Relaxed structures: Fm-3m Cu(110) on P42/ncm AuI(001)

6 cells of Cu(110) on 3 of AuI(001), with [1-1-2] along [100]; the film is strained by +3.8% and −2.1% in the plane and +0.2% along its normal. The learned potential PET-MAD placed the film on the substrate, for up to three pairs of terminations. DFT then relaxed up to 6 Å on each side of the interface, with the rest of the substrate held and the rest of the film rigid, and the same atoms of each slab alone.

The interface (Au18Cu60I18), relaxed in r2SCAN+rVV10:
96
Lattice="4.2777 0 0 0 12.8331 0 0 0 44.8" pbc="T T F"
I 0 2.143 6.57
I 0 6.42 6.57
I 0 10.698 6.57
Au 1.066 1.072 8.734
Au 3.212 3.21 8.736
Au 1.066 5.349 8.734
Au 3.212 7.488 8.736
Au 1.066 9.627 8.734
Au 3.212 11.765 8.736
I 2.139 0 10.895
I 2.139 4.278 10.895
I 2.139 8.555 10.895
I 0 2.139 13.603
I 0 6.417 13.603
I 0 10.694 13.603
Au 3.208 1.069 15.749
Au 1.069 3.208 15.749
Au 3.208 5.347 15.749
Au 1.069 7.486 15.749
Au 3.208 9.625 15.749
Au 1.069 11.764 15.749
I 2.139 0 17.895
I 2.139 4.278 17.895
I 2.139 8.555 17.895
I 0.106 2.078 20.482
I 4.173 10.797 20.49
I 4.276 6.398 20.836
Au 2.871 7.769 22.639
Au 1.158 1.041 22.7
Au 3.396 3.104 22.712
Au 1.384 5.119 22.699
Au 0.857 9.691 22.701
Au 3.056 11.748 22.718
I 2.712 4.357 24.971
I 1.405 8.32 24.963
I 1.968 12.741 25.001
Cu 3.017 1.227 27.139
Cu 1.562 3.358 27.138
Cu 0.123 5.506 27.147
Cu 0.184 11.922 27.147
Cu 3.016 7.648 27.152
Cu 1.597 9.796 27.152
Cu 0.87 1.24 28.32
Cu 3.717 3.354 28.322
Cu 2.272 5.518 28.326
Cu 0.859 7.63 28.328
Cu 3.741 9.796 28.323
Cu 2.32 11.906 28.337
Cu 3.005 1.228 29.587
Cu 1.58 3.376 29.587
Cu 0.139 5.496 29.593
Cu 3.004 7.658 29.597
Cu 1.594 9.78 29.593
Cu 0.174 11.937 29.593
Cu 0.868 1.237 30.849
Cu 3.716 3.37 30.848
Cu 2.286 5.513 30.846
Cu 0.865 7.647 30.848
Cu 3.729 9.793 30.85
Cu 2.304 11.932 30.851
Cu 3.006 1.238 32.085
Cu 1.578 3.373 32.085
Cu 0.15 5.513 32.086
Cu 3.005 7.652 32.087
Cu 1.585 9.792 32.086
Cu 0.159 11.931 32.086
Cu 0.867 1.237 33.347
Cu 3.719 3.376 33.347
Cu 2.293 5.514 33.347
Cu 0.867 7.653 33.347
Cu 3.719 9.792 33.347
Cu 2.293 11.931 33.347
Cu 3.006 1.237 34.584
Cu 1.58 3.376 34.584
Cu 0.154 5.515 34.584
Cu 3.006 7.653 34.584
Cu 1.58 9.792 34.584
Cu 0.154 11.931 34.584
Cu 0.867 1.234 35.822
Cu 3.719 3.373 35.822
Cu 2.293 5.512 35.822
Cu 0.867 7.651 35.822
Cu 3.719 9.79 35.822
Cu 2.293 11.928 35.822
Cu 3.006 1.237 37.116
Cu 1.58 3.376 37.116
Cu 0.154 5.515 37.116
Cu 3.006 7.654 37.116
Cu 1.58 9.793 37.116
Cu 0.154 11.931 37.116
Cu 0.866 1.237 38.251
Cu 3.718 3.376 38.251
Cu 2.292 5.515 38.251
Cu 0.866 7.654 38.251
Cu 3.718 9.793 38.251
Cu 2.292 11.931 38.251

The strained slab of Fm-3m Cu(110) alone (Cu60), relaxed in r2SCAN+rVV10:
60
Lattice="4.2777 0 0 0 12.8331 0 0 0 25.6" pbc="T T F"
Cu 3.006 1.245 7.247
Cu 1.579 3.382 7.247
Cu 0.153 5.521 7.247
Cu 3.003 7.66 7.247
Cu 1.579 9.8 7.247
Cu 0.15 11.937 7.246
Cu 0.866 1.242 8.375
Cu 3.718 3.383 8.376
Cu 2.291 5.521 8.375
Cu 0.865 7.661 8.375
Cu 3.717 9.799 8.376
Cu 2.29 11.94 8.375
Cu 3.006 1.245 9.683
Cu 1.579 3.383 9.683
Cu 0.153 5.523 9.683
Cu 3.004 7.661 9.683
Cu 1.579 9.801 9.683
Cu 0.152 11.938 9.682
Cu 0.866 1.245 10.922
Cu 3.718 3.384 10.922
Cu 2.292 5.523 10.922
Cu 0.865 7.663 10.922
Cu 3.717 9.8 10.922
Cu 2.291 11.94 10.922
Cu 3.005 1.246 12.172
Cu 1.579 3.385 12.172
Cu 0.153 5.524 12.172
Cu 3.005 7.662 12.172
Cu 1.579 9.802 12.172
Cu 0.153 11.94 12.171
Cu 0.866 1.247 13.425
Cu 3.718 3.386 13.425
Cu 2.292 5.525 13.425
Cu 0.866 7.663 13.425
Cu 3.718 9.802 13.425
Cu 2.292 11.941 13.425
Cu 3.006 1.247 14.662
Cu 1.58 3.386 14.662
Cu 0.154 5.525 14.662
Cu 3.006 7.664 14.662
Cu 1.58 9.803 14.662
Cu 0.154 11.941 14.662
Cu 0.867 1.244 15.899
Cu 3.719 3.383 15.899
Cu 2.293 5.522 15.899
Cu 0.867 7.661 15.899
Cu 3.719 9.8 15.899
Cu 2.293 11.939 15.899
Cu 3.005 1.247 17.194
Cu 1.579 3.386 17.194
Cu 0.153 5.525 17.194
Cu 3.005 7.664 17.194
Cu 1.579 9.803 17.194
Cu 0.153 11.942 17.194
Cu 0.866 1.247 18.329
Cu 3.718 3.386 18.329
Cu 2.292 5.525 18.329
Cu 0.866 7.664 18.329
Cu 3.718 9.803 18.329
Cu 2.292 11.942 18.329
